Relaxed point defects in B12Si2Mg (Pbam)

Each is one defect in a periodic cell, named by the atoms that it adds and removes. Nearby atoms may have rearranged, and its site needn't be the most stable one. Unless it was free, the lattice is the bulk crystal's, which may come from another functional.

One interstitial B atom (B97Mg8Si16, charge -2, atomic moments summing to 0.5 μB), loosely relaxed in r2SCAN:
121
Lattice="0 8.4234 -6.0916 0 8.4234 6.0916 11.0037 0 0" pbc="T T T"
Mg 7.867 9.9 -4.952
B 0.872 8.173 -4.662
B 10.137 8.644 -4.678
B 6.259 8.034 -4.48
B 4.565 8.624 -4.477
B 10.55 5.633 -4.026
B 4.932 6.919 -4.02
B 5.847 9.74 -3.973
B 0.428 11.297 -4.007
B 9.32 4.706 -3.071
Si 7.325 5.115 -3.069
B 1.11 5.529 -3.066
B 6.463 6.969 -3.075
Si 1.809 7.446 -3.066
B 3.746 7.883 -3.068
B 7.077 8.608 -3.076
B 4.297 9.656 -3.065
Si 3.631 11.633 -3.067
B 9.867 11.598 -3.065
B 1.689 12.211 -3.068
Si 9.063 8.832 -3.031
B 8.601 10.685 -2.799
B 5.844 9.753 -2.155
B 10.551 5.635 -2.103
B 4.942 6.92 -2.116
B 0.43 11.306 -2.133
B 10.134 3.962 -1.673
B 0.87 4.502 -1.663
B 6.266 8.04 -1.665
B 4.561 8.623 -1.658
B 0.9 12.992 -1.664
B 10.191 12.523 -1.647
B 4.636 3.894 -1.459
B 6.373 4.42 -1.453
B 0.878 8.165 -1.462
B 4.634 12.33 -1.485
B 6.382 12.868 -1.477
B 10.157 8.63 -1.426
B 0.405 9.833 -1.054
B 0.435 1.419 -1
B 5.953 2.756 -1.004
B 5.05 5.529 -1.002
B 10.618 7.025 -0.953
B 5.898 11.202 -1.021
B 5.081 13.979 -1.034
Mg 7.734 9.803 -0.9
Mg 1.926 11.32 -0.104
Si 9.223 11.63 -0.075
Mg 9.047 14.005 -0.052
Mg 3.629 15.487 -0.108
Si 7.262 15.893 -0.056
B 1.664 0.505 0.002
Si 3.71 1.03 -0.023
B 9.952 1.282 -0.005
Mg 1.937 2.889 0.041
B 4.436 2.925 -0.015
Si 9.232 3.209 -0.049
B 7.168 3.691 -0.013
B 3.846 4.635 -0.006
Si 1.807 5.281 -0.038
B 6.574 5.43 -0.017
B 1.117 7.214 -0.001
Si 7.254 7.43 0.014
B 9.357 7.978 0.018
B 1.669 8.928 -0.038
Si 3.707 9.456 -0.022
B 9.957 9.708 -0.014
B 4.419 11.36 -0.029
B 7.162 12.133 -0.032
B 3.836 13.068 -0.033
Si 1.799 13.706 -0.002
B 6.571 13.869 -0.022
B 1.104 15.64 -0.032
B 9.348 16.404 -0.047
Mg 9.055 5.599 0.119
Mg 3.631 7.065 0.056
B 5.949 11.187 0.948
B 10.606 15.461 0.923
B 0.41 1.412 1.02
B 5.919 2.767 0.97
B 5.083 5.55 0.994
B 10.622 7.096 0.992
B 0.442 9.841 0.967
B 5.042 13.959 0.962
B 4.644 3.899 1.445
B 6.39 4.441 1.44
B 0.903 8.211 1.431
B 10.151 8.735 1.443
B 4.63 12.326 1.418
B 6.365 12.854 1.407
B 10.181 4.066 1.597
B 0.899 4.55 1.613
B 6.351 8.145 1.627
B 4.634 8.685 1.619
B 10.127 12.38 1.605
B 0.866 12.925 1.62
B 10.62 5.731 2.086
B 5.045 6.994 2.089
B 5.949 9.824 2.073
B 0.452 11.252 2.072
B 9.392 4.873 3.018
Si 7.375 5.189 3.031
B 1.196 5.578 3.016
B 6.602 7.105 3.022
Si 1.881 7.516 3.028
B 3.829 7.954 3.024
B 7.166 8.888 3.021
Si 9.13 9.415 3.028
B 4.378 9.711 3.021
B 9.877 11.351 3.016
Si 3.642 11.646 3.024
B 1.68 12.183 3.023
B 10.628 5.74 3.965
B 5.047 6.998 3.955
B 5.95 9.825 3.967
B 0.453 11.251 3.969
B 6.353 8.148 4.415
B 4.637 8.686 4.424
B 0.894 8.213 4.626
B 10.134 8.737 4.622
B 10.613 7.095 5.067

Mg in place of one Si atom (B96Mg9Si15, charge +2, atomic moments summing to 1.1 μB), loosely relaxed in r2SCAN:
120
Lattice="0 8.4234 -6.0916 0 8.4234 6.0916 11.0037 0 0" pbc="T T T"
Mg 2.681 10.228 -4.69
B 0.828 8.145 -4.643
B 10.097 8.677 -4.639
B 6.402 8.16 -4.455
B 4.751 8.667 -4.382
B 10.543 5.604 -4.002
B 5.072 7.002 -3.995
B 5.971 9.863 -4.014
B 0.442 11.213 -3.983
B 9.327 4.665 -3.056
B 1.114 5.498 -3.056
Si 1.835 7.428 -3.053
B 3.807 7.955 -3.07
B 4.38 9.756 -3.075
B 1.668 12.155 -3.054
Si 7.37 5.179 -3.049
B 6.653 7.131 -3.032
B 7.191 8.923 -3.042
Si 9.148 9.395 -3.037
B 9.877 11.318 -3.039
Si 3.679 11.804 -3.006
B 10.554 5.607 -2.117
B 5.054 7.021 -2.104
B 5.949 9.878 -2.119
B 0.443 11.211 -2.096
B 10.141 3.922 -1.653
B 6.338 8.191 -1.663
B 4.621 8.714 -1.655
B 0.859 4.467 -1.648
B 10.134 12.352 -1.641
B 0.869 12.902 -1.635
B 6.374 4.484 -1.46
B 0.872 8.136 -1.452
B 10.131 8.663 -1.46
B 6.385 12.927 -1.458
B 4.628 3.98 -1.449
B 4.647 12.419 -1.426
B 0.361 1.393 -0.986
B 5.912 2.839 -0.987
B 5.083 5.62 -0.994
B 10.583 7.018 -1.009
B 0.42 9.781 -1.003
B 5.925 11.284 -1.005
B 5.081 14.06 -0.98
Mg 3.471 7.046 -0.061
B 1.51 0.411 -0.007
B 9.892 1.24 -0.003
Mg 7.414 1.355 0.002
B 4.423 3.046 -0.022
Si 9.221 3.163 -0.008
B 7.165 3.756 -0.008
B 3.834 4.709 -0.015
Si 1.789 5.083 -0.011
B 6.575 5.46 -0.007
Mg 9.106 5.544 -0.002
B 1.084 7.112 -0.009
Si 7.269 7.378 -0.011
B 9.34 7.937 -0.008
B 1.653 8.874 -0.009
Si 3.698 9.477 -0.008
B 9.923 9.642 -0.008
Mg 7.421 9.774 -0.012
Mg 1.861 11.308 -0.017
B 4.416 11.415 -0.01
Si 9.225 11.569 -0.011
B 7.171 12.177 -0.01
B 3.837 13.16 -0.009
Si 1.812 13.708 -0.007
B 6.591 13.896 -0.009
Mg 9.092 13.943 0.003
B 1.029 15.58 -0.008
Mg 3.557 15.799 0.005
Si 7.3 15.805 -0.01
B 9.33 16.369 -0.006
B 0.379 1.392 0.982
B 5.909 2.84 0.961
B 5.074 5.621 0.973
B 10.583 7.02 0.989
B 0.419 9.782 0.986
B 5.927 11.284 0.981
B 5.082 14.059 0.965
B 10.546 15.447 0.998
B 4.616 3.973 1.424
B 6.367 4.484 1.442
B 0.871 8.138 1.432
B 10.132 8.664 1.444
B 4.644 12.415 1.407
B 6.384 12.926 1.44
B 10.148 3.921 1.635
B 0.864 4.466 1.632
B 6.338 8.185 1.64
B 4.626 8.71 1.628
B 10.134 12.351 1.622
B 0.872 12.898 1.621
B 10.554 5.606 2.1
B 5.049 7.018 2.079
B 5.958 9.873 2.093
B 0.44 11.208 2.076
B 9.327 4.664 3.036
Si 7.368 5.177 3.029
B 1.111 5.496 3.043
B 6.652 7.128 3.009
Si 1.833 7.423 3.029
B 3.812 7.962 3.049
B 7.193 8.92 3.019
Si 9.148 9.394 3.021
B 4.407 9.76 3.045
B 9.874 11.318 3.02
Si 3.684 11.809 3.002
B 1.666 12.153 3.043
B 10.541 5.607 3.986
B 5.071 7.005 3.976
B 5.977 9.865 3.994
B 0.432 11.217 3.967
B 6.407 8.16 4.433
B 4.76 8.668 4.363
Mg 2.547 10.008 4.385
B 0.817 8.146 4.628
B 10.086 8.675 4.628
B 10.543 7.022 5.075

Mg in place of one Si atom (B96Mg9Si15, charge +4), loosely relaxed in r2SCAN:
120
Lattice="0 8.4234 -6.0916 0 8.4234 6.0916 11.0037 0 0" pbc="T T T"
B 0.88 8.158 -4.647
B 10.139 8.705 -4.649
B 6.396 8.163 -4.469
B 4.73 8.675 -4.402
B 10.545 5.623 -4.015
B 5.072 7.004 -4.014
B 5.959 9.859 -4.017
B 0.424 11.257 -4.003
Mg 1.995 9.767 -3.168
B 9.322 4.688 -3.064
Si 7.369 5.187 -3.065
B 1.092 5.474 -3.065
Si 1.869 7.307 -3.057
B 3.822 7.947 -3.076
B 7.185 8.922 -3.052
Si 9.147 9.412 -3.051
B 4.381 9.747 -3.082
Si 3.671 11.772 -3.063
B 1.665 12.187 -3.057
B 6.645 7.131 -3.043
B 9.859 11.342 -3.045
B 10.558 5.62 -2.117
B 5.057 7.021 -2.104
B 5.942 9.871 -2.117
B 0.422 11.254 -2.092
B 10.135 3.944 -1.659
B 6.352 8.183 -1.665
B 4.634 8.706 -1.652
B 0.864 4.478 -1.647
B 10.118 12.371 -1.638
B 0.867 12.919 -1.627
B 4.643 3.979 -1.462
B 6.396 4.494 -1.465
B 0.89 8.142 -1.459
B 10.135 8.674 -1.467
B 6.377 12.92 -1.463
B 4.63 12.409 -1.448
B 0.465 1.432 -1.004
B 5.955 2.837 -1.019
B 5.092 5.622 -0.995
B 10.598 7.028 -1.012
B 0.433 9.79 -1.003
B 5.915 11.28 -1.013
B 5.078 14.048 -0.987
B 1.524 0.438 -0.013
B 9.961 1.269 -0.012
Mg 7.46 1.355 -0.006
B 4.59 3.157 -0.011
Si 9.242 3.169 -0.013
B 7.195 3.755 -0.012
B 3.841 4.696 -0.011
Si 1.806 5.075 -0.012
B 6.592 5.457 -0.011
Mg 9.102 5.554 -0.007
Mg 3.509 7.043 -0.005
B 1.12 7.12 -0.012
Si 7.276 7.377 -0.014
B 9.354 7.944 -0.012
B 1.681 8.884 -0.012
Si 3.724 9.49 -0.013
B 9.927 9.658 -0.013
Mg 7.402 9.781 -0.008
Mg 1.91 11.34 -0.015
B 4.417 11.421 -0.012
Si 9.206 11.576 -0.013
B 7.16 12.171 -0.013
B 3.837 13.151 -0.012
Si 1.824 13.723 -0.012
B 6.588 13.889 -0.012
Mg 9.094 13.964 -0.012
B 1.094 15.601 -0.013
Mg 3.62 15.752 -0.01
Si 7.314 15.8 -0.011
B 9.381 16.398 -0.012
B 0.464 1.434 0.979
B 5.956 2.839 0.994
B 5.094 5.621 0.975
B 10.598 7.03 0.985
B 0.431 9.792 0.979
B 5.916 11.282 0.988
B 5.08 14.049 0.965
B 10.577 15.469 0.992
B 4.644 3.979 1.439
B 6.397 4.494 1.444
B 0.89 8.143 1.435
B 10.135 8.675 1.442
B 4.631 12.409 1.423
B 6.378 12.92 1.439
B 10.135 3.943 1.633
B 0.864 4.476 1.621
B 6.354 8.182 1.641
B 4.636 8.705 1.628
B 10.118 12.37 1.612
B 0.867 12.918 1.602
B 10.558 5.618 2.093
B 5.061 7.02 2.081
B 5.946 9.87 2.095
B 0.422 11.253 2.065
B 9.322 4.688 3.039
Si 7.368 5.186 3.044
B 1.093 5.473 3.039
B 6.648 7.131 3.02
Si 1.868 7.306 3.029
B 7.188 8.922 3.029
Si 9.149 9.41 3.029
B 9.86 11.342 3.019
Si 3.67 11.775 3.04
B 1.665 12.188 3.031
B 3.824 7.948 3.052
B 4.383 9.747 3.059
Mg 1.993 9.768 3.143
B 10.546 5.624 3.99
B 5.071 7.008 3.99
B 5.96 9.862 3.995
B 0.426 11.259 3.976
B 6.398 8.165 4.445
B 4.731 8.677 4.38
B 0.878 8.156 4.621
B 10.137 8.703 4.626
B 10.577 7.043 5.074

Mg in place of one Si atom (B96Mg9Si15, charge -2), loosely relaxed in r2SCAN:
120
Lattice="0 8.4234 -6.0916 0 8.4234 6.0916 11.0037 0 0" pbc="T T T"
B 0.402 9.799 -5.095
B 0.854 8.162 -4.664
B 10.127 8.657 -4.724
B 6.281 8.136 -4.464
B 4.569 8.679 -4.463
Mg 8.363 10.052 -4.338
B 10.55 5.629 -4.016
B 4.985 6.991 -4.007
B 5.866 9.807 -3.992
B 0.401 11.223 -3.981
B 9.327 4.701 -3.049
Si 7.33 5.146 -3.047
B 1.119 5.536 -3.049
B 6.525 7.104 -3.048
Si 1.816 7.462 -3.049
Mg 9.047 7.633 -3.05
B 3.769 7.941 -3.048
B 7.017 8.828 -3.049
B 4.314 9.712 -3.048
B 9.798 11.43 -3.048
Si 3.632 11.655 -3.048
B 1.664 12.156 -3.047
B 10.551 5.63 -2.081
B 4.985 6.993 -2.091
B 5.866 9.808 -2.104
B 0.401 11.224 -2.114
Mg 8.368 10.05 -1.763
B 10.143 3.961 -1.661
B 0.868 4.505 -1.645
B 6.281 8.137 -1.634
B 4.569 8.68 -1.634
B 10.138 12.396 -1.629
B 0.871 12.911 -1.641
B 4.638 12.355 -1.46
B 4.635 3.94 -1.442
B 6.362 4.477 -1.432
B 0.854 8.159 -1.432
B 10.127 8.653 -1.372
B 6.376 12.898 -1.437
B 0.43 1.402 -1.006
B 5.947 2.796 -0.987
B 5.051 5.586 -0.983
B 0.402 9.795 -1
B 5.948 11.215 -0.979
B 5.073 14.011 -1.011
B 10.561 7.019 -0.926
Mg 8.854 14.041 -0.536
Si 9.181 3.226 -0.096
Mg 3.601 15.513 -0.088
B 9.352 16.377 -0.074
B 1.661 0.484 -0.01
Si 3.708 1.054 -0.012
B 9.933 1.259 -0.03
Mg 1.909 2.875 0.016
B 4.439 2.962 0.001
B 7.157 3.731 -0.01
B 3.839 4.672 0.012
Si 1.788 5.264 -0.003
B 6.559 5.507 -0.004
B 1.087 7.19 0.016
Si 7.266 7.56 0.012
B 1.661 8.906 0.006
Si 3.709 9.475 0.009
B 9.933 9.678 0.025
Mg 1.91 11.296 -0.04
B 4.439 11.384 -0.004
B 7.157 12.152 0.006
B 3.839 13.094 -0.015
Si 1.792 13.695 0
B 6.56 13.929 0.001
B 1.087 15.616 -0.021
Si 7.266 15.98 -0.018
Mg 3.602 7.091 0.075
B 9.352 7.949 0.071
Si 9.179 11.643 0.092
Mg 8.837 5.621 0.576
B 10.56 15.448 0.921
B 5.95 2.795 0.974
B 5.073 5.59 1.009
B 10.604 7.058 1.036
B 0.431 9.825 1.002
B 5.948 11.219 0.982
B 5.051 14.01 0.98
B 6.376 4.477 1.434
B 4.635 12.363 1.438
B 6.362 12.9 1.429
B 4.638 3.934 1.456
B 0.881 8.182 1.465
B 10.136 8.711 1.483
B 10.141 3.972 1.627
B 0.872 4.487 1.64
B 6.345 8.184 1.645
B 4.631 8.71 1.644
B 0.868 12.928 1.638
B 10.143 12.384 1.654
B 10.623 5.663 2.128
B 5.044 7.025 2.107
B 5.939 9.859 2.102
B 0.46 11.246 2.1
B 9.363 4.769 3.045
Si 7.338 5.226 3.046
B 1.168 5.521 3.046
B 6.595 7.151 3.044
Si 1.88 7.47 3.043
B 3.822 7.967 3.045
B 7.152 8.92 3.044
Si 9.115 9.419 3.043
B 4.368 9.736 3.044
B 9.891 11.335 3.042
Si 3.646 11.675 3.043
B 1.685 12.193 3.042
B 10.622 5.664 3.965
B 5.044 7.026 3.98
B 5.938 9.861 3.987
B 0.46 11.248 3.983
B 6.345 8.184 4.443
B 4.632 8.712 4.446
B 0.88 8.183 4.622
B 10.134 8.713 4.605
B 10.605 7.059 5.049

Mg in place of one Si atom (B96Mg9Si15, charge +3, atomic moments summing to 0.6 μB), loosely relaxed in r2SCAN:
120
Lattice="0 8.4234 -6.0916 0 8.4234 6.0916 11.0037 0 0" pbc="T T T"
B 0.852 8.155 -4.658
B 10.12 8.696 -4.651
B 6.409 8.16 -4.465
B 4.75 8.683 -4.457
B 10.541 5.618 -4.017
B 5.078 7.014 -4.022
B 5.974 9.855 -4.02
B 0.414 11.249 -4.012
Mg 2.022 9.769 -3.29
B 9.322 4.681 -3.065
Si 7.369 5.191 -3.064
B 1.093 5.473 -3.065
Si 1.865 7.315 -3.067
B 3.832 7.957 -3.097
B 4.393 9.742 -3.102
Si 3.676 11.768 -3.063
B 1.665 12.181 -3.063
B 6.65 7.132 -3.041
B 7.191 8.919 -3.046
Si 9.147 9.399 -3.048
B 9.861 11.335 -3.044
B 10.557 5.616 -2.118
B 5.057 7.023 -2.115
B 5.944 9.871 -2.122
B 0.429 11.244 -2.097
B 10.132 3.94 -1.658
B 6.353 8.182 -1.664
B 4.634 8.708 -1.662
B 0.861 4.474 -1.646
B 10.122 12.364 -1.639
B 0.868 12.913 -1.628
B 4.648 3.974 -1.46
B 6.4 4.497 -1.464
B 0.899 8.141 -1.461
B 10.143 8.673 -1.466
B 6.374 12.924 -1.462
B 4.628 12.415 -1.446
B 0.435 1.417 -0.983
B 5.969 2.841 -1.019
B 5.091 5.621 -0.999
B 10.603 7.026 -1.012
B 0.441 9.787 -1.006
B 5.914 11.283 -1.015
B 5.073 14.06 -0.981
B 1.571 0.46 -0.013
Mg 7.447 1.342 -0.007
B 9.931 1.255 -0.012
B 4.597 3.141 -0.012
Si 9.236 3.169 -0.013
B 7.199 3.764 -0.012
B 3.845 4.688 -0.011
Si 1.806 5.071 -0.012
B 6.591 5.465 -0.011
Mg 9.102 5.552 -0.006
Mg 3.511 7.043 -0.013
B 1.123 7.118 -0.012
Si 7.275 7.384 -0.012
B 9.359 7.943 -0.012
B 1.686 8.882 -0.012
Si 3.726 9.49 -0.012
B 9.935 9.655 -0.012
Mg 7.397 9.778 -0.007
Mg 1.911 11.342 -0.014
B 4.415 11.424 -0.013
Si 9.21 11.574 -0.013
B 7.157 12.173 -0.013
B 3.833 13.159 -0.012
Si 1.823 13.732 -0.012
B 6.583 13.893 -0.012
Mg 9.082 13.965 -0.009
B 1.068 15.609 -0.012
Si 7.315 15.796 -0.013
Mg 3.561 15.878 -0.011
B 9.349 16.38 -0.012
B 0.435 1.418 0.96
B 5.97 2.843 0.994
B 5.093 5.622 0.977
B 10.603 7.028 0.986
B 0.44 9.789 0.984
B 5.914 11.285 0.989
B 5.074 14.061 0.959
B 10.561 15.465 0.987
B 4.65 3.975 1.436
B 6.401 4.498 1.441
B 0.9 8.142 1.437
B 10.143 8.674 1.442
B 4.629 12.415 1.421
B 6.374 12.925 1.439
B 10.132 3.939 1.633
B 0.861 4.473 1.621
B 6.353 8.182 1.641
B 4.634 8.707 1.639
B 10.122 12.363 1.614
B 0.868 12.913 1.604
B 10.557 5.615 2.095
B 5.058 7.023 2.091
B 5.946 9.869 2.1
B 0.428 11.243 2.071
B 9.322 4.681 3.041
Si 7.37 5.192 3.041
B 1.093 5.472 3.04
B 6.651 7.133 3.018
Si 1.865 7.313 3.041
B 7.191 8.92 3.023
Si 9.148 9.399 3.025
B 9.861 11.335 3.019
Si 3.676 11.77 3.037
B 1.664 12.181 3.037
B 3.832 7.957 3.073
B 4.394 9.742 3.079
Mg 2.022 9.773 3.271
B 10.542 5.619 3.994
B 5.077 7.017 3.998
B 5.974 9.858 3.998
B 0.416 11.251 3.985
B 6.41 8.162 4.441
B 4.75 8.684 4.434
B 0.852 8.154 4.633
B 10.12 8.694 4.627
B 10.562 7.039 5.079

Mg in place of one Si atom (B96Mg9Si15, charge +1, atomic moments summing to 0.5 μB), loosely relaxed in r2SCAN:
120
Lattice="0 8.4234 -6.0916 0 8.4234 6.0916 11.0037 0 0" pbc="T T T"
B 0.809 8.161 -4.653
Mg 2.687 10.135 -4.679
B 10.077 8.679 -4.644
B 6.416 8.149 -4.452
B 4.768 8.656 -4.453
B 10.543 5.608 -4.008
B 5.083 7.001 -4.001
B 5.979 9.85 -4.024
B 0.434 11.208 -3.992
B 9.327 4.665 -3.06
Si 7.37 5.178 -3.051
B 1.113 5.501 -3.061
Si 1.835 7.438 -3.068
B 3.821 7.957 -3.094
B 4.396 9.739 -3.099
B 1.665 12.152 -3.06
B 6.659 7.127 -3.03
B 7.195 8.915 -3.04
Si 9.145 9.394 -3.037
B 9.876 11.319 -3.038
Si 3.675 11.786 -3.021
B 10.555 5.608 -2.121
B 5.057 7.019 -2.115
B 5.95 9.869 -2.127
B 0.442 11.212 -2.099
B 10.141 3.923 -1.656
B 0.859 4.467 -1.651
B 6.343 8.185 -1.662
B 4.622 8.709 -1.668
B 10.134 12.354 -1.64
B 0.87 12.904 -1.636
B 4.628 3.978 -1.452
B 6.375 4.484 -1.461
B 0.878 8.137 -1.454
B 10.134 8.665 -1.462
B 6.38 12.92 -1.46
B 4.641 12.41 -1.431
B 0.341 1.39 -0.981
B 5.921 2.839 -0.985
B 5.084 5.621 -0.996
B 10.585 7.02 -1.011
B 0.423 9.782 -1.004
B 5.922 11.276 -1.011
B 5.076 14.057 -0.983
Mg 3.473 7.047 -0.063
B 1.525 0.462 -0.012
B 9.861 1.234 -0.009
Mg 7.399 1.34 -0.004
B 4.434 3.056 -0.016
Si 9.215 3.168 -0.011
B 7.168 3.763 -0.01
B 3.837 4.714 -0.013
Si 1.787 5.082 -0.01
B 6.575 5.464 -0.01
Mg 9.108 5.541 -0.002
B 1.086 7.114 -0.01
Si 7.269 7.379 -0.011
B 9.343 7.938 -0.01
B 1.656 8.875 -0.01
Si 3.701 9.473 -0.008
B 9.927 9.642 -0.01
Mg 7.417 9.771 -0.006
Mg 1.867 11.315 -0.017
B 4.415 11.41 -0.012
Si 9.219 11.566 -0.012
B 7.166 12.171 -0.012
B 3.834 13.158 -0.011
Si 1.817 13.731 -0.009
B 6.584 13.889 -0.011
Mg 9.09 13.95 -0.002
B 1.021 15.606 -0.01
Si 7.301 15.789 -0.012
Mg 3.519 15.897 -0.007
B 9.31 16.359 -0.009
B 0.35 1.391 0.964
B 5.919 2.842 0.96
B 5.078 5.625 0.974
B 10.585 7.022 0.989
B 0.423 9.784 0.985
B 5.922 11.278 0.986
B 5.077 14.058 0.963
B 10.539 15.454 0.993
B 4.622 3.976 1.427
B 6.371 4.485 1.44
B 0.877 8.138 1.434
B 10.135 8.665 1.442
B 4.639 12.409 1.407
B 6.379 12.92 1.438
B 10.144 3.921 1.635
B 0.861 4.466 1.632
B 6.34 8.183 1.64
B 4.622 8.707 1.644
B 10.134 12.353 1.619
B 0.872 12.902 1.617
B 10.554 5.607 2.102
B 5.052 7.018 2.088
B 5.952 9.867 2.104
B 0.441 11.211 2.076
B 9.326 4.665 3.038
Si 7.368 5.178 3.029
B 1.112 5.501 3.043
B 6.657 7.126 3.006
Si 1.834 7.437 3.043
B 7.195 8.915 3.016
Si 9.144 9.393 3.016
B 9.875 11.319 3.017
Si 3.678 11.789 3.003
B 1.664 12.151 3.042
B 3.82 7.96 3.073
B 4.403 9.741 3.074
B 10.542 5.61 3.988
B 5.081 7.003 3.978
B 5.981 9.853 4.003
B 0.431 11.21 3.971
B 6.418 8.149 4.429
B 4.772 8.657 4.43
B 0.804 8.161 4.632
B 10.071 8.677 4.626
Mg 2.624 10.065 4.552
B 10.537 7.029 5.077

Mg in place of one Si atom (B96Mg9Si15, charge -1, atomic moments summing to 0.6 μB), relaxed in r2SCAN:
120
Lattice="0 8.4234 -6.0916 0 8.4234 6.0916 11.0037 0 0" pbc="T T T"
B 0.418 9.808 -5.073
B 0.882 8.16 -4.653
B 10.185 8.645 -4.687
B 6.279 8.135 -4.46
B 4.571 8.679 -4.462
Mg 8.322 10.088 -4.342
B 10.565 5.622 -4.003
B 4.988 6.987 -4.005
B 5.867 9.807 -3.989
B 0.408 11.234 -3.975
B 9.331 4.697 -3.047
Si 7.327 5.129 -3.047
B 1.132 5.523 -3.047
B 6.523 7.098 -3.048
Si 1.837 7.448 -3.048
Mg 8.987 7.489 -3.048
B 3.778 7.938 -3.048
B 7.024 8.823 -3.049
B 4.313 9.713 -3.048
B 9.801 11.437 -3.048
Si 3.631 11.658 -3.048
B 1.668 12.171 -3.049
B 10.566 5.624 -2.091
B 4.987 6.989 -2.092
B 5.867 9.809 -2.106
B 0.408 11.236 -2.123
Mg 8.33 10.081 -1.758
B 10.148 3.958 -1.661
B 0.874 4.497 -1.642
B 6.28 8.136 -1.637
B 4.572 8.68 -1.634
B 10.145 12.404 -1.632
B 0.873 12.92 -1.642
B 4.639 12.356 -1.461
B 4.636 3.936 -1.443
B 6.362 4.472 -1.432
B 0.882 8.158 -1.443
B 10.183 8.643 -1.409
B 6.374 12.897 -1.432
B 0.421 1.405 -0.982
B 5.948 2.792 -0.987
B 5.049 5.582 -0.986
B 10.573 7.01 -0.952
B 0.418 9.806 -1.021
B 5.949 11.215 -0.978
B 5.073 14.011 -1.012
Mg 8.782 14.05 -0.675
Si 9.187 3.243 -0.089
Mg 3.612 15.515 -0.088
B 1.666 0.486 -0.003
Si 3.714 1.05 -0.013
B 9.919 1.27 0.008
Mg 1.926 2.878 0.008
B 4.442 2.959 0.001
B 7.159 3.728 -0.01
B 3.841 4.671 0.012
Si 1.794 5.271 -0.002
B 6.554 5.506 -0.01
B 1.092 7.192 0.01
Si 7.256 7.557 0.001
B 9.334 7.96 0.022
B 1.665 8.91 -0.001
Si 3.714 9.474 0.01
B 9.919 9.692 -0.011
Mg 1.924 11.303 -0.029
B 4.441 11.384 -0.005
B 7.159 12.15 0.006
B 3.841 13.096 -0.015
Si 1.793 13.689 0
B 6.556 13.929 0.006
B 1.094 15.615 -0.013
Si 7.255 15.981 -0.008
B 9.334 16.384 -0.025
Mg 3.611 7.091 0.076
Si 9.187 11.663 0.085
Mg 8.767 5.632 0.707
B 10.573 15.436 0.946
B 5.951 2.793 0.972
B 5.072 5.589 1.01
B 10.595 7.059 1
B 0.421 9.831 0.979
B 5.949 11.216 0.982
B 5.051 14.008 0.984
B 6.374 4.476 1.43
B 0.86 8.192 1.448
B 4.636 12.361 1.439
B 6.363 12.896 1.428
B 4.639 3.933 1.457
B 10.12 8.715 1.453
B 10.146 3.98 1.627
B 0.873 4.496 1.636
B 6.348 8.185 1.643
B 4.633 8.71 1.643
B 0.874 12.919 1.639
B 10.147 12.38 1.656
B 10.624 5.672 2.123
B 5.043 7.024 2.107
B 5.942 9.859 2.102
B 0.457 11.241 2.097
B 9.366 4.774 3.045
Si 7.324 5.225 3.047
B 1.163 5.537 3.044
B 6.595 7.154 3.043
Si 1.861 7.49 3.043
B 3.817 7.969 3.044
B 7.154 8.92 3.043
Si 9.118 9.411 3.045
B 4.37 9.736 3.043
B 9.894 11.329 3.044
Si 3.648 11.669 3.043
B 1.689 12.179 3.044
B 10.624 5.673 3.967
B 5.043 7.025 3.978
B 5.941 9.861 3.985
B 0.457 11.242 3.989
B 6.348 8.186 4.443
B 4.633 8.711 4.444
B 0.86 8.191 4.641
B 10.12 8.714 4.636
B 10.597 7.059 5.087
